Relaxed structures from a DFT study of cyclo[C(CH3)CH2CH2CH2CH] adsorbed on Ir(211)

They can include metastable forms and reference structures, such as a clean host or a free molecule. Learned potentials proposed many of the starting structures, and made any amorphous part.

A slab (C6H10Ir72), relaxed in rev-vdW-DF2 with the first 36 atoms held:
88
Lattice="10.5678 0 0 -2.1136 10.3543 0 0 0 25" pbc="T T F"
Ir 9.511 0.863 6
Ir 7.397 2.589 6
Ir 5.284 4.314 6
Ir 3.17 6.04 6
Ir 1.057 7.766 6
Ir -1.057 9.492 6
Ir 3.523 0 6.788
Ir 1.409 1.726 6.788
Ir -0.705 3.451 6.788
Ir 7.75 5.177 6.788
Ir 5.636 6.903 6.788
Ir 3.523 8.629 6.788
Ir 5.988 0.863 7.575
Ir 3.875 2.589 7.575
Ir 1.761 4.314 7.575
Ir -0.352 6.04 7.575
Ir 8.102 7.766 7.575
Ir 5.988 9.492 7.575
Ir 0 0 8.363
Ir 8.454 1.726 8.363
Ir 6.341 3.451 8.363
Ir 4.227 5.177 8.363
Ir 2.114 6.903 8.363
Ir 0 8.629 8.363
Ir 2.466 0.863 9.151
Ir 0.352 2.589 9.151
Ir 8.806 4.314 9.151
Ir 6.693 6.04 9.151
Ir 4.579 7.766 9.151
Ir 2.466 9.492 9.151
Ir 7.045 0 9.938
Ir 4.932 1.726 9.938
Ir 2.818 3.451 9.938
Ir 0.705 5.177 9.938
Ir -1.409 6.903 9.938
Ir 7.045 8.629 9.938
Ir 9.495 0.84 10.714
Ir 7.384 2.571 10.715
Ir 5.263 4.299 10.719
Ir 3.153 6.019 10.718
Ir 1.041 7.747 10.718
Ir -1.074 9.473 10.719
Ir 1.392 1.702 11.454
Ir 9.845 3.428 11.453
Ir 7.726 5.153 11.457
Ir 5.614 6.883 11.454
Ir 3.502 8.606 11.457
Ir 1.388 10.332 11.459
Ir 5.992 0.867 12.255
Ir 3.903 2.577 12.29
Ir 1.778 4.313 12.263
Ir -0.348 6.053 12.254
Ir 8.1 7.781 12.261
Ir 5.968 9.518 12.294
Ir 10.564 0.004 13.146
Ir 8.459 1.742 13.124
Ir 6.345 3.453 13.119
Ir 4.231 5.176 13.151
Ir 2.113 6.906 13.152
Ir -0.001 8.63 13.151
Ir 2.432 0.85 13.769
Ir 0.334 2.58 13.777
Ir 8.803 4.313 13.775
Ir 6.686 6.027 13.778
Ir 4.564 7.734 13.773
Ir 2.447 9.47 13.767
Ir 2.736 3.387 14.502
Ir 0.649 5.109 14.501
Ir 9.097 6.837 14.504
Ir 6.983 8.544 14.502
Ir 4.924 10.278 14.545
Ir 4.87 1.685 14.583
H 7.848 2.693 16.127
C 6.217 1.21 16.255
H 5.833 4.047 16.254
H 6.625 0.127 16.422
H 2.069 9.636 16.573
C 4.83 1.356 16.704
C 7.061 2.347 16.814
H 2.908 0.422 17.055
C 3.98 0.195 17.154
C 6.023 3.432 17.15
H 3.822 3.2 17.355
C 4.759 2.641 17.523
H 7.56 1.982 17.732
H 6.361 4.105 17.951
H 2.071 10.338 18.221
H 4.777 2.358 18.595

A slab (C6H10Ir72), relaxed in rev-vdW-DF2 with the first 36 atoms held:
88
Lattice="10.5678 0 0 -2.1136 10.3543 0 0 0 25" pbc="T T F"
Ir 9.511 0.863 6
Ir 7.397 2.589 6
Ir 5.284 4.314 6
Ir 3.17 6.04 6
Ir 1.057 7.766 6
Ir -1.057 9.492 6
Ir 3.523 0 6.788
Ir 1.409 1.726 6.788
Ir -0.705 3.451 6.788
Ir 7.75 5.177 6.788
Ir 5.636 6.903 6.788
Ir 3.523 8.629 6.788
Ir 5.988 0.863 7.575
Ir 3.875 2.589 7.575
Ir 1.761 4.314 7.575
Ir -0.352 6.04 7.575
Ir 8.102 7.766 7.575
Ir 5.988 9.492 7.575
Ir 0 0 8.363
Ir 8.454 1.726 8.363
Ir 6.341 3.451 8.363
Ir 4.227 5.177 8.363
Ir 2.114 6.903 8.363
Ir 0 8.629 8.363
Ir 2.466 0.863 9.151
Ir 0.352 2.589 9.151
Ir 8.806 4.314 9.151
Ir 6.693 6.04 9.151
Ir 4.579 7.766 9.151
Ir 2.466 9.492 9.151
Ir 7.045 0 9.938
Ir 4.932 1.726 9.938
Ir 2.818 3.451 9.938
Ir 0.705 5.177 9.938
Ir -1.409 6.903 9.938
Ir 7.045 8.629 9.938
Ir 9.496 0.843 10.717
Ir 7.379 2.572 10.719
Ir 5.269 4.295 10.718
Ir 3.156 6.022 10.722
Ir 1.04 7.748 10.719
Ir -1.07 9.47 10.72
Ir 1.387 1.697 11.456
Ir 9.839 3.424 11.456
Ir 7.728 5.155 11.456
Ir 5.619 6.876 11.454
Ir 3.5 8.606 11.455
Ir 1.391 10.33 11.456
Ir 6.004 0.869 12.268
Ir 3.878 2.593 12.255
Ir 1.766 4.321 12.253
Ir -0.348 6.045 12.254
Ir 8.105 7.782 12.264
Ir 5.998 9.503 12.26
Ir 8.452 1.723 13.13
Ir 4.228 5.176 13.15
Ir 2.112 6.904 13.149
Ir 8.451 10.352 13.141
Ir 6.34 3.449 13.15
Ir -0.002 8.627 13.151
Ir 2.447 0.847 13.777
Ir 0.345 2.579 13.775
Ir 8.793 4.298 13.774
Ir 6.686 6.025 13.782
Ir 4.559 7.74 13.769
Ir 2.45 9.482 13.781
Ir 4.853 1.667 14.499
Ir 2.756 3.377 14.501
Ir 0.641 5.102 14.501
Ir 9.116 6.818 14.498
Ir 6.956 8.556 14.548
Ir 4.87 10.252 14.552
H 8.938 1.935 16.145
C 7.84 0.084 16.503
C 6.893 9.484 16.459
H 7.879 9.968 16.546
H 4.658 7.734 16.724
C 8.17 1.532 16.821
H 7.284 2.182 16.754
H 3.635 9.951 17.127
H 7.065 7.396 17.227
C 4.678 9.792 17.442
C 6.602 8.363 17.471
C 5.073 8.318 17.565
H 8.562 1.59 17.856
H 7.027 8.684 18.443
H 4.787 10.292 18.425
H 4.715 7.857 18.496

A slab (C6H10Ir72), relaxed in rev-vdW-DF2 with the first 36 atoms held:
88
Lattice="10.5678 0 0 -2.1136 10.3543 0 0 0 25" pbc="T T F"
Ir 9.511 0.863 6
Ir 7.397 2.589 6
Ir 5.284 4.314 6
Ir 3.17 6.04 6
Ir 1.057 7.766 6
Ir -1.057 9.492 6
Ir 3.523 0 6.788
Ir 1.409 1.726 6.788
Ir -0.705 3.451 6.788
Ir 7.75 5.177 6.788
Ir 5.636 6.903 6.788
Ir 3.523 8.629 6.788
Ir 5.988 0.863 7.575
Ir 3.875 2.589 7.575
Ir 1.761 4.314 7.575
Ir -0.352 6.04 7.575
Ir 8.102 7.766 7.575
Ir 5.988 9.492 7.575
Ir 0 0 8.363
Ir 8.454 1.726 8.363
Ir 6.341 3.451 8.363
Ir 4.227 5.177 8.363
Ir 2.114 6.903 8.363
Ir 0 8.629 8.363
Ir 2.466 0.863 9.151
Ir 0.352 2.589 9.151
Ir 8.806 4.314 9.151
Ir 6.693 6.04 9.151
Ir 4.579 7.766 9.151
Ir 2.466 9.492 9.151
Ir 7.045 0 9.938
Ir 4.932 1.726 9.938
Ir 2.818 3.451 9.938
Ir 0.705 5.177 9.938
Ir -1.409 6.903 9.938
Ir 7.045 8.629 9.938
Ir 9.497 0.84 10.718
Ir 7.382 2.575 10.718
Ir 5.265 4.295 10.718
Ir 3.155 6.019 10.719
Ir 1.041 7.747 10.719
Ir -1.074 9.472 10.716
Ir 1.392 1.702 11.451
Ir 9.843 3.424 11.456
Ir 7.729 5.156 11.456
Ir 5.616 6.881 11.454
Ir 3.502 8.605 11.456
Ir 1.389 10.33 11.454
Ir 5.999 0.872 12.261
Ir 3.905 2.573 12.291
Ir 1.776 4.317 12.26
Ir -0.342 6.045 12.253
Ir 8.097 7.78 12.259
Ir 5.972 9.515 12.286
Ir 0.002 0.007 13.15
Ir 8.455 1.725 13.12
Ir 6.352 3.46 13.137
Ir 4.232 5.184 13.15
Ir 2.114 6.899 13.153
Ir -0.007 8.626 13.15
Ir 2.435 0.841 13.769
Ir 0.343 2.58 13.775
Ir 8.805 4.311 13.775
Ir 6.686 6.026 13.779
Ir 4.57 7.745 13.775
Ir 2.432 9.458 13.758
Ir 4.85 1.691 14.544
Ir 2.752 3.374 14.502
Ir 0.651 5.102 14.503
Ir 9.101 6.834 14.499
Ir 7.002 8.548 14.5
Ir 4.899 10.276 14.586
H 7.913 2.573 16.148
C 5.895 0.623 16.333
H 5.475 1.71 16.379
C 7.324 0.536 16.625
H 9.262 1.501 16.585
H 2.17 9.484 16.599
H 4.192 8.147 16.704
C 8.21 1.74 16.801
C 3.024 9.926 17.137
H 6.313 9.139 17.372
C 4.108 8.898 17.508
C 5.403 9.724 17.59
H 8.15 2.08 17.852
H 4.733 0.061 18.043
H 3.882 8.365 18.441
H 5.529 10.15 18.605

A slab (C6H10Ir72), relaxed in rev-vdW-DF2 with the first 36 atoms held:
88
Lattice="10.5678 0 0 -2.1136 10.3543 0 0 0 25" pbc="T T F"
Ir 9.511 0.863 6
Ir 7.397 2.589 6
Ir 5.284 4.314 6
Ir 3.17 6.04 6
Ir 1.057 7.766 6
Ir -1.057 9.492 6
Ir 3.523 0 6.788
Ir 1.409 1.726 6.788
Ir -0.705 3.451 6.788
Ir 7.75 5.177 6.788
Ir 5.636 6.903 6.788
Ir 3.523 8.629 6.788
Ir 5.988 0.863 7.575
Ir 3.875 2.589 7.575
Ir 1.761 4.314 7.575
Ir -0.352 6.04 7.575
Ir 8.102 7.766 7.575
Ir 5.988 9.492 7.575
Ir 0 0 8.363
Ir 8.454 1.726 8.363
Ir 6.341 3.451 8.363
Ir 4.227 5.177 8.363
Ir 2.114 6.903 8.363
Ir 0 8.629 8.363
Ir 2.466 0.863 9.151
Ir 0.352 2.589 9.151
Ir 8.806 4.314 9.151
Ir 6.693 6.04 9.151
Ir 4.579 7.766 9.151
Ir 2.466 9.492 9.151
Ir 7.045 0 9.938
Ir 4.932 1.726 9.938
Ir 2.818 3.451 9.938
Ir 0.705 5.177 9.938
Ir -1.409 6.903 9.938
Ir 7.045 8.629 9.938
Ir 9.494 0.843 10.72
Ir 7.38 2.569 10.714
Ir 5.27 4.296 10.718
Ir 3.155 6.022 10.719
Ir 1.042 7.745 10.716
Ir -1.07 9.471 10.721
Ir 1.391 1.702 11.45
Ir 9.844 3.428 11.45
Ir 7.73 5.155 11.456
Ir 5.617 6.879 11.456
Ir 3.506 8.603 11.458
Ir 1.392 10.328 11.452
Ir 6.008 0.855 12.269
Ir 3.882 2.596 12.252
Ir 1.769 4.322 12.252
Ir -0.359 6.059 12.271
Ir 8.089 7.783 12.282
Ir 6.004 9.48 12.287
Ir 0.004 0.007 13.122
Ir 8.462 1.73 13.139
Ir 6.342 3.444 13.145
Ir 2.113 6.903 13.146
Ir 0.004 8.636 13.148
Ir 4.226 5.176 13.152
Ir 2.452 0.855 13.773
Ir 0.349 2.572 13.771
Ir 8.798 4.284 13.77
Ir 6.677 6.008 13.768
Ir 4.567 7.743 13.779
Ir 2.442 9.476 13.773
Ir 4.859 1.657 14.496
Ir 2.759 3.377 14.503
Ir 0.652 5.091 14.498
Ir 9.135 6.797 14.498
Ir 4.848 10.312 14.501
Ir 7.031 8.597 14.588
H 9.091 1.155 16.415
C 7.761 9.44 16.433
H -1.716 9.511 16.365
H 4.868 10.212 16.466
H 8.837 6.859 16.604
C 7.102 8.2 16.739
H 7.268 6.033 16.937
C 9.107 0.246 17.035
C 7.841 6.95 17.129
H 4.953 7.9 17.17
C 5.601 10.016 17.32
C 5.813 8.507 17.493
H 9.6 0.514 17.991
H 7.198 0.139 18.166
H 8.108 6.979 18.204
H 5.987 8.279 18.564

A slab (C6H10Ir72), relaxed in rev-vdW-DF2 with the first 36 atoms held:
88
Lattice="10.5678 0 0 -2.1136 10.3543 0 0 0 25" pbc="T T F"
Ir 9.511 0.863 6
Ir 7.397 2.589 6
Ir 5.284 4.314 6
Ir 3.17 6.04 6
Ir 1.057 7.766 6
Ir -1.057 9.492 6
Ir 3.523 0 6.788
Ir 1.409 1.726 6.788
Ir -0.705 3.451 6.788
Ir 7.75 5.177 6.788
Ir 5.636 6.903 6.788
Ir 3.523 8.629 6.788
Ir 5.988 0.863 7.575
Ir 3.875 2.589 7.575
Ir 1.761 4.314 7.575
Ir -0.352 6.04 7.575
Ir 8.102 7.766 7.575
Ir 5.988 9.492 7.575
Ir 0 0 8.363
Ir 8.454 1.726 8.363
Ir 6.341 3.451 8.363
Ir 4.227 5.177 8.363
Ir 2.114 6.903 8.363
Ir 0 8.629 8.363
Ir 2.466 0.863 9.151
Ir 0.352 2.589 9.151
Ir 8.806 4.314 9.151
Ir 6.693 6.04 9.151
Ir 4.579 7.766 9.151
Ir 2.466 9.492 9.151
Ir 7.045 0 9.938
Ir 4.932 1.726 9.938
Ir 2.818 3.451 9.938
Ir 0.705 5.177 9.938
Ir -1.409 6.903 9.938
Ir 7.045 8.629 9.938
Ir 9.495 0.843 10.721
Ir 7.38 2.57 10.712
Ir 5.269 4.297 10.718
Ir 3.156 6.023 10.718
Ir 1.04 7.745 10.716
Ir -1.073 9.469 10.722
Ir 1.391 1.703 11.45
Ir 9.843 3.428 11.451
Ir 7.728 5.156 11.456
Ir 5.618 6.881 11.459
Ir 3.505 8.604 11.456
Ir 1.389 10.33 11.452
Ir 6.001 0.862 12.256
Ir 3.878 2.598 12.252
Ir 1.767 4.324 12.252
Ir -0.364 6.057 12.268
Ir 8.087 7.782 12.298
Ir 6.011 9.484 12.286
Ir 0.004 0.003 13.132
Ir 8.459 1.729 13.129
Ir 6.34 3.446 13.146
Ir 2.108 6.903 13.146
Ir 0.005 8.638 13.143
Ir 4.226 5.178 13.152
Ir 2.453 0.855 13.774
Ir 0.346 2.573 13.773
Ir 8.796 4.286 13.772
Ir 6.681 6.004 13.773
Ir 4.55 7.752 13.773
Ir 2.445 9.477 13.773
Ir 4.865 1.655 14.496
Ir 2.756 3.377 14.503
Ir 0.654 5.091 14.494
Ir 9.145 6.814 14.502
Ir 4.834 10.317 14.496
Ir 6.992 8.576 14.596
H 9.738 1.141 16.296
H -1.307 6.911 16.425
H 8.049 0.594 16.456
H -0.935 9.33 16.561
C 7.419 9.35 16.594
C 6.544 8.215 16.693
C 9.091 0.416 16.813
H 5.469 8.336 16.86
H 7.024 6.071 16.968
C -1.784 8.963 17.157
C 8.739 7.436 17.3
C 7.252 7.064 17.381
H 9.101 0.646 17.896
H -1.232 7.052 18.141
H -1.698 9.427 18.16
H 6.93 7.058 18.441
